Relaxed crystal structures

MgRhF6 (R-3), relaxed in r2SCAN:
{"group": "R-3", "cell": {"a": 4.996, "c": 13.551}, "sites": [["Mg", "3a", 0, 0, 0], ["Rh", "3b", 0, 0, 0.5], ["F", "18f", 0.0089, 0.3707, 0.2491]]}

AgMgF4 (P2/m), relaxed in r2SCAN:
{"group": "P2/m", "cell": {"a": 5.01, "b": 3.11, "c": 5.06, "beta": 92.87}, "sites": [["Mg", "1a", 0, 0, 0], ["Ag", "1h", 0.5, 0.5, 0.5], ["F", "2n", 0.1863, 0.5, 0.845], ["F", "2m", 0.2711, 0, 0.3121]]}

Li2Mg3F8 (C2/m), relaxed in r2SCAN:
{"group": "C2/m", "cell": {"a": 19.402, "b": 3.061, "c": 4.794, "beta": 99.44}, "sites": [["Mg", "2a", 0, 0, 0], ["Mg", "4i", 0.6183, 0, 0.5753], ["Li", "4i", 0.2081, 0, 0.1175], ["F", "4i", 0.5469, 0, 0.2252], ["F", "4i", 0.0718, 0, 0.747], ["F", "4i", 0.165, 0, 0.4204], ["F", "4i", 0.6939, 0, 0.9034]]}

LiMg2F5 (Pmn21), relaxed in r2SCAN:
{"group": "Pmn2_1", "cell": {"a": 3.029, "b": 12.144, "c": 4.6}, "sites": [["Mg", "2a", 0, 0.9042, 0.0053], ["Mg", "2a", 0, 0.2872, 0], ["Li", "2a", 0, 0.554, 0.9776], ["F", "2a", 0, 0.027, 0.2913], ["F", "2a", 0, 0.163, 0.7207], ["F", "2a", 0, 0.7787, 0.725], ["F", "2a", 0, 0.6492, 0.2818], ["F", "2a", 0, 0.4259, 0.2391]]}

LiMg2F5 (P21/m), relaxed in r2SCAN:
{"group": "P2_1/m", "cell": {"a": 12.271, "b": 3.059, "c": 4.825, "beta": 99.39}, "sites": [["Mg", "2e", 0.1087, 0.25, 0.0007], ["Mg", "2e", 0.2931, 0.75, 0.5768], ["Li", "2e", 0.4347, 0.25, 0.1205], ["F", "2e", 0.025, 0.75, 0.8059], ["F", "2e", 0.1821, 0.75, 0.2282], ["F", "2e", 0.2186, 0.25, 0.7449], ["F", "2e", 0.3683, 0.25, 0.4255], ["F", "2e", 0.4109, 0.75, 0.9069]]}

Mg3Zn2F10 (C2/m), relaxed in r2SCAN:
{"group": "C2/m", "cell": {"a": 23.867, "b": 3.075, "c": 4.658, "beta": 91.96}, "sites": [["Mg", "2a", 0, 0, 0], ["Mg", "4i", 0.5959, 0, 0.5168], ["Zn", "4i", 0.1936, 0, 0.0367], ["F", "4i", 0.0579, 0, 0.7054], ["F", "4i", 0.5381, 0, 0.2017], ["F", "4i", 0.1341, 0, 0.3315], ["F", "4i", 0.6546, 0, 0.826], ["F", "4i", 0.7372, 0, 0.219]]}

Li2Mg3F8 (C2/m), relaxed in r2SCAN:
{"group": "C2/m", "cell": {"a": 18.551, "b": 2.993, "c": 4.841, "beta": 96.67}, "sites": [["Mg", "2a", 0, 0, 0], ["Mg", "4i", 0.6203, 0, 0.5554], ["Li", "4i", 0.2562, 0, 0.7781], ["F", "4i", 0.5536, 0, 0.2018], ["F", "4i", 0.0675, 0, 0.7082], ["F", "4i", 0.1797, 0, 0.4097], ["F", "4i", 0.6968, 0, 0.8626]]}

NaMgF3 (Cmcm), relaxed in r2SCAN:
{"group": "Cmcm", "cell": {"a": 2.987, "b": 9.965, "c": 7.326}, "sites": [["Mg", "4a", 0, 0, 0], ["Na", "4c", 0, 0.256, 0.25], ["F", "4c", 0, 0.9282, 0.25], ["F", "8f", 0, 0.6272, 0.0578]]}
